Relaxed structures: I4/mmm In(101) on F-43m CdS(110)

10 cells of In(101) on 4 of CdS(110), with [10-1] along [001]; the film is strained by +1.7% and +0.3% in the plane and −1.5% along its normal. The learned potential PET-MAD placed the film on the substrate, for up to three pairs of terminations. DFT then relaxed up to 6 Å on each side of the interface, with the rest of the substrate held and the rest of the film rigid, and the same atoms of each slab alone.

The strained slab of I4/mmm In(101) alone (In50), relaxed in r2SCAN+rVV10:
50
Lattice="0 5.862 0 -16.5803 0 0 0 0 24" pbc="T T F"
In -13.589 2.147 6.713
In -10.275 2.147 6.71
In -6.96 2.141 6.713
In -3.644 2.136 6.712
In -0.327 2.144 6.71
In -15.245 5.078 6.717
In -11.93 5.078 6.714
In -8.616 5.078 6.714
In -5.299 5.068 6.707
In -1.981 5.07 6.711
In -15.241 1.134 9.421
In -11.926 1.128 9.422
In -8.61 1.117 9.422
In -5.291 1.109 9.421
In -1.974 1.121 9.42
In -6.947 4.043 9.42
In -3.634 4.045 9.419
In -13.581 4.061 9.423
In -10.263 4.052 9.422
In -0.319 4.06 9.422
In -13.582 0.134 11.99
In -10.266 0.134 11.99
In -6.95 0.134 11.99
In -3.634 0.134 11.99
In -0.318 0.134 11.99
In -15.24 3.065 11.99
In -11.924 3.065 11.99
In -8.608 3.065 11.99
In -5.292 3.065 11.99
In -1.976 3.065 11.99
In -13.581 2.068 14.574
In -10.265 2.068 14.574
In -6.949 2.068 14.574
In -3.633 2.068 14.574
In -0.317 2.068 14.574
In -15.239 4.999 14.574
In -11.923 4.999 14.574
In -8.607 4.999 14.574
In -5.291 4.999 14.574
In -1.975 4.999 14.574
In -15.24 1.06 17.257
In -11.924 1.06 17.257
In -8.607 1.06 17.257
In -5.291 1.06 17.257
In -1.975 1.06 17.257
In -13.582 3.991 17.257
In -10.265 3.991 17.257
In -6.949 3.991 17.257
In -3.633 3.991 17.257
In -0.317 3.991 17.257
